Relaxed structures from a DFT study of these cases:
- I in place of one Rh atom in the top plane of the Rh(100) surface
- I in place of one Rh atom 1.8 Å below the Rh(100) surface
- I in place of one Rh atom 3.7 Å below the Rh(100) surface

They can include metastable forms, forms that only their symmetry keeps from distorting, and reference structures, such as a clean host or a free molecule. Many lattices were held, and may come from another functional. Learned potentials proposed many of the starting structures, and made any amorphous part.

A slab (1 I and 47 Rh atoms), relaxed in rev-vdW-DF2 with the first 16 atoms held:
48
Lattice="7.6136 0 0 0 7.6136 0 0 0 23" pbc="T T F"
Rh 1.903 0 5.5
Rh 5.71 0 5.5
Rh 0 1.903 5.5
Rh 3.807 1.903 5.5
Rh 1.903 3.807 5.5
Rh 5.71 3.807 5.5
Rh 0 5.71 5.5
Rh 3.807 5.71 5.5
Rh 0 0 7.403
Rh 3.807 0 7.403
Rh 1.903 1.903 7.403
Rh 5.71 1.903 7.403
Rh 0 3.807 7.403
Rh 3.807 3.807 7.403
Rh 1.903 5.71 7.403
Rh 5.71 5.71 7.403
Rh 1.903 0.008 9.301
Rh 5.71 0.004 9.292
Rh 3.811 1.903 9.292
Rh 7.61 1.903 9.292
Rh 1.903 3.799 9.301
Rh 5.71 3.803 9.292
Rh 3.815 5.71 9.301
Rh 7.605 5.71 9.301
Rh 0 0 11.215
Rh 3.807 0 11.215
Rh 1.904 1.904 11.204
Rh 5.71 1.904 11.218
Rh 0 3.807 11.215
Rh 3.807 3.807 11.215
Rh 1.904 5.71 11.229
Rh 5.71 5.71 11.204
Rh 5.71 0.004 13.118
Rh 3.81 1.904 13.118
Rh 7.61 1.904 13.118
Rh 1.904 3.813 13.101
Rh 5.71 3.804 13.118
Rh 0.006 5.71 13.102
Rh 3.801 5.71 13.101
Rh 1.903 7.608 13.102
Rh 1.903 1.903 14.923
Rh 5.71 1.903 14.945
Rh 5.711 5.711 14.923
Rh 0.027 3.834 14.952
Rh 3.78 3.833 14.953
Rh 0.027 7.587 14.951
Rh 3.78 7.587 14.952
I 1.923 5.694 16.137

A slab (1 I and 47 Rh atoms), relaxed in rev-vdW-DF2 with the first 16 atoms held:
48
Lattice="7.6136 0 0 0 7.6136 0 0 0 23" pbc="T T F"
Rh 1.903 0 5.5
Rh 5.71 0 5.5
Rh 0 1.903 5.5
Rh 3.807 1.903 5.5
Rh 1.903 3.807 5.5
Rh 5.71 3.807 5.5
Rh 0 5.71 5.5
Rh 3.807 5.71 5.5
Rh 0 0 7.403
Rh 3.807 0 7.403
Rh 1.903 1.903 7.403
Rh 5.71 1.903 7.403
Rh 0 3.807 7.403
Rh 3.807 3.807 7.403
Rh 1.903 5.71 7.403
Rh 5.71 5.71 7.403
Rh 1.903 0.007 9.297
Rh 5.71 0.003 9.293
Rh 3.812 1.906 9.294
Rh 7.609 1.906 9.294
Rh 1.903 3.803 9.301
Rh 5.71 3.804 9.301
Rh 3.816 5.707 9.3
Rh 7.604 5.707 9.3
Rh 1.903 1.906 11.208
Rh 5.71 1.893 11.22
Rh 0.004 3.808 11.219
Rh 3.803 3.808 11.219
Rh 1.903 5.715 11.221
Rh 5.71 5.718 11.206
Rh 0.016 7.612 11.212
Rh 3.791 7.612 11.212
Rh 0.014 1.894 13.097
Rh 3.793 1.894 13.097
Rh 1.903 3.831 13.146
Rh 5.71 3.81 13.081
Rh 0.029 5.705 13.128
Rh 3.778 5.705 13.128
Rh 1.903 7.578 13.13
Rh 5.71 7.603 13.11
Rh 5.71 1.908 14.923
Rh 3.85 3.791 14.919
Rh 7.571 3.791 14.919
Rh 5.71 5.689 14.917
Rh 1.904 1.956 14.952
Rh 3.861 7.612 14.956
Rh 7.56 7.612 14.956
I 1.904 7.579 16.756

A slab (1 I and 47 Rh atoms), relaxed in rev-vdW-DF2 with the first 16 atoms held:
48
Lattice="7.6136 0 0 0 7.6136 0 0 0 23" pbc="T T F"
Rh 1.903 0 5.5
Rh 5.71 0 5.5
Rh 0 1.903 5.5
Rh 3.807 1.903 5.5
Rh 1.903 3.807 5.5
Rh 5.71 3.807 5.5
Rh 0 5.71 5.5
Rh 3.807 5.71 5.5
Rh 0 0 7.403
Rh 3.807 0 7.403
Rh 1.903 1.903 7.403
Rh 5.71 1.903 7.403
Rh 0 3.807 7.403
Rh 3.807 3.807 7.403
Rh 1.903 5.71 7.403
Rh 5.71 5.71 7.403
Rh 0 1.903 9.304
Rh 3.807 1.903 9.284
Rh 1.907 3.81 9.298
Rh 5.707 3.81 9.299
Rh 0 5.71 9.284
Rh 3.807 5.71 9.301
Rh 1.907 7.61 9.298
Rh 5.707 7.61 9.299
Rh 3.806 0.006 11.219
Rh 1.905 1.904 11.204
Rh 5.708 1.904 11.204
Rh 0 3.809 11.204
Rh 3.807 3.801 11.219
Rh 1.897 5.71 11.219
Rh 5.716 5.71 11.219
Rh -0.001 7.612 11.204
Rh 3.807 1.904 13.11
Rh 1.914 3.818 13.112
Rh 5.699 3.818 13.112
Rh 0 5.71 13.11
Rh 3.806 5.711 13.089
Rh 1.913 7.604 13.112
Rh 5.7 7.604 13.112
I 0 1.904 13.783
Rh 3.807 3.869 14.967
Rh 1.965 5.71 14.967
Rh 5.648 5.711 14.967
Rh 3.806 7.552 14.967
Rh 2.141 1.905 15.153
Rh 5.472 1.903 15.155
Rh 7.613 4.045 15.154
Rh -0.001 7.376 15.154

A slab (1 I and 47 Rh atoms), relaxed in rev-vdW-DF2 with the first 16 atoms held:
48
Lattice="7.6136 0 0 0 7.6136 0 0 0 23" pbc="T T F"
Rh 1.903 0 5.5
Rh 5.71 0 5.5
Rh 0 1.903 5.5
Rh 3.807 1.903 5.5
Rh 1.903 3.807 5.5
Rh 5.71 3.807 5.5
Rh 0 5.71 5.5
Rh 3.807 5.71 5.5
Rh 0 0 7.403
Rh 3.807 0 7.403
Rh 1.903 1.903 7.403
Rh 5.71 1.903 7.403
Rh 0 3.807 7.403
Rh 3.807 3.807 7.403
Rh 1.903 5.71 7.403
Rh 5.71 5.71 7.403
Rh 0 1.903 9.302
Rh 3.807 1.903 9.296
Rh 1.905 3.809 9.289
Rh 5.708 3.809 9.289
Rh 0 5.71 9.296
Rh 3.807 5.71 9.298
Rh 1.906 7.612 9.289
Rh 5.708 7.612 9.289
Rh 0 0.029 11.221
Rh 3.807 0.001 11.202
Rh 1.875 1.903 11.221
Rh 5.739 1.903 11.221
Rh 0 3.778 11.221
Rh 3.807 3.806 11.202
Rh 1.903 5.71 11.202
Rh 5.711 5.71 11.202
Rh 1.88 0.024 13.085
Rh 5.735 0.024 13.085
Rh 3.807 1.903 13.094
Rh 1.88 3.783 13.085
Rh 5.735 3.783 13.085
Rh 0 5.71 13.094
Rh 3.807 5.71 13.111
Rh 0.001 0.003 14.883
Rh 1.9 1.903 14.882
Rh 5.714 1.903 14.883
Rh 0.001 3.803 14.883
Rh 3.807 3.82 14.92
Rh 1.918 5.71 14.92
Rh 5.697 5.71 14.92
Rh 3.807 7.6 14.92
I 0.001 1.903 16.772

A slab (1 I and 47 Rh atoms), relaxed in rev-vdW-DF2 with the first 16 atoms held:
48
Lattice="7.6136 0 0 0 7.6136 0 0 0 23" pbc="T T F"
Rh 1.903 0 5.5
Rh 5.71 0 5.5
Rh 0 1.903 5.5
Rh 3.807 1.903 5.5
Rh 1.903 3.807 5.5
Rh 5.71 3.807 5.5
Rh 0 5.71 5.5
Rh 3.807 5.71 5.5
Rh 0 0 7.403
Rh 3.807 0 7.403
Rh 1.903 1.903 7.403
Rh 5.71 1.903 7.403
Rh 0 3.807 7.403
Rh 3.807 3.807 7.403
Rh 1.903 5.71 7.403
Rh 5.71 5.71 7.403
Rh 1.908 0 9.307
Rh 5.706 0 9.307
Rh 0 1.867 9.278
Rh 3.807 1.899 9.307
Rh 1.939 3.807 9.278
Rh 5.674 3.807 9.278
Rh 0 5.746 9.278
Rh 3.807 5.715 9.307
Rh 0 0 11.261
Rh 3.807 0 11.269
Rh 1.95 1.857 11.257
Rh 5.664 1.857 11.257
I 0 3.807 11.28
Rh 3.807 3.807 11.261
Rh 1.95 5.756 11.257
Rh 5.664 5.756 11.257
Rh 1.907 0 13.204
Rh 5.707 0 13.204
Rh 0 1.872 13.241
Rh 3.807 1.9 13.204
Rh 1.935 3.807 13.241
Rh 5.679 3.807 13.241
Rh 0 5.741 13.241
Rh 3.807 5.714 13.204
Rh 3.807 0 15.033
Rh 1.917 1.89 15.047
Rh 5.697 1.89 15.047
Rh 0 3.807 15.027
Rh 1.917 5.723 15.047
Rh 5.697 5.724 15.047
Rh 0 0 15.066
Rh 3.807 3.807 15.066
